Relaxed crystal structures

K2CaY2Se5 (R3m), relaxed in r2SCAN+rVV10:
{"group": "R3m", "cell": {"a": 4.197, "c": 55.595}, "sites": [["Y", "3a", 0, 0, 0], ["Y", "3a", 0, 0, 0.1978], ["Ca", "3a", 0, 0, 0.3992], ["K", "3a", 0, 0, 0.7958], ["K", "3a", 0, 0, 0.598], ["Se", "3a", 0, 0, 0.6955], ["Se", "3a", 0, 0, 0.0908], ["Se", "3a", 0, 0, 0.5037], ["Se", "3a", 0, 0, 0.8932], ["Se", "3a", 0, 0, 0.3058]]}

K2CaY2Se5 (P2/m), relaxed in r2SCAN+rVV10:
{"group": "P2/m", "cell": {"a": 7.258, "b": 4.189, "c": 18.624, "beta": 97.33}, "sites": [["Se", "1a", 0, 0, 0], ["Se", "1e", 0.5, 0.5, 0], ["Ca", "2m", 0.6996, 0, 0.0959], ["Y", "2n", 0.1982, 0.5, 0.0972], ["Se", "2m", 0.3839, 0, 0.1758], ["Se", "2n", 0.9034, 0.5, 0.1771], ["K", "2m", 0.0978, 0, 0.2967], ["K", "2n", 0.6019, 0.5, 0.2951], ["Se", "2m", 0.8051, 0, 0.4152], ["Se", "2n", 0.3059, 0.5, 0.4152], ["Y", "1g", 0.5, 0, 0.5], ["Y", "1f", 0, 0.5, 0.5]]}

K2SrY2Se5 (P2/m), relaxed in r2SCAN+rVV10:
{"group": "P2/m", "cell": {"a": 7.389, "b": 4.243, "c": 18.707, "beta": 97.26}, "sites": [["Se", "1a", 0, 0, 0], ["Se", "1e", 0.5, 0.5, 0], ["Sr", "2m", 0.701, 0, 0.0994], ["Y", "2n", 0.1968, 0.5, 0.0991], ["Se", "2m", 0.3732, 0, 0.1782], ["Se", "2n", 0.9186, 0.5, 0.1841], ["K", "2m", 0.1019, 0, 0.3012], ["K", "2n", 0.6012, 0.5, 0.2971], ["Se", "2m", 0.8056, 0, 0.4167], ["Se", "2n", 0.3073, 0.5, 0.4172], ["Y", "1g", 0.5, 0, 0.5], ["Y", "1f", 0, 0.5, 0.5]]}

K3Sr2Y3Se8 (Pm), relaxed in r2SCAN+rVV10:
{"group": "Pm", "cell": {"a": 7.42, "b": 4.245, "c": 15.002, "beta": 99.91}, "sites": [["Y", "1a", 0, 0, 0], ["Y", "1b", 0.497, 0.5, -0.0028], ["Se", "1a", 0.3739, 0, 0.1048], ["Se", "1b", 0.8637, 0.5, 0.1084], ["Sr", "1a", 0.75, 0, 0.2499], ["K", "1b", 0.2492, 0.5, 0.2508], ["Se", "1a", 0.1046, 0, 0.3807], ["Se", "1b", 0.6432, 0.5, 0.3715], ["Sr", "1a", 0.4929, 0, 0.4927], ["Y", "1b", 1.0008, 0.5, 0.4972], ["Se", "1a", 0.8774, 0, 0.6], ["Se", "1b", 0.3494, 0.5, 0.6046], ["K", "1a", 0.2455, 0, 0.7445], ["K", "1b", 0.7418, 0.5, 0.7381], ["Se", "1a", 0.6349, 0, 0.8978], ["Se", "1b", 0.1273, 0.5, 0.8995]]}

K3Ca2Y3Se8 (Pm), relaxed in r2SCAN+rVV10:
{"group": "Pm", "cell": {"a": 7.315, "b": 4.189, "c": 14.784, "beta": 99.84}, "sites": [["Y", "1a", 0, 0, 0], ["Y", "1b", 0.4977, 0.5, -0.0048], ["Se", "1a", 0.3791, 0, 0.1053], ["Se", "1b", 0.8602, 0.5, 0.1114], ["Ca", "1a", 0.7497, 0, 0.2505], ["K", "1b", 0.2483, 0.5, 0.2455], ["Se", "1a", 0.103, 0, 0.3723], ["Se", "1b", 0.639, 0.5, 0.3639], ["Ca", "1a", 0.49, 0, 0.4836], ["Y", "1b", 0.9973, 0.5, 0.489], ["Se", "1a", 0.8649, 0, 0.5914], ["Se", "1b", 0.3571, 0.5, 0.5908], ["K", "1a", 0.2454, 0, 0.7357], ["K", "1b", 0.7403, 0.5, 0.7334], ["Se", "1a", 0.6353, 0, 0.8928], ["Se", "1b", 0.1257, 0.5, 0.8953]]}
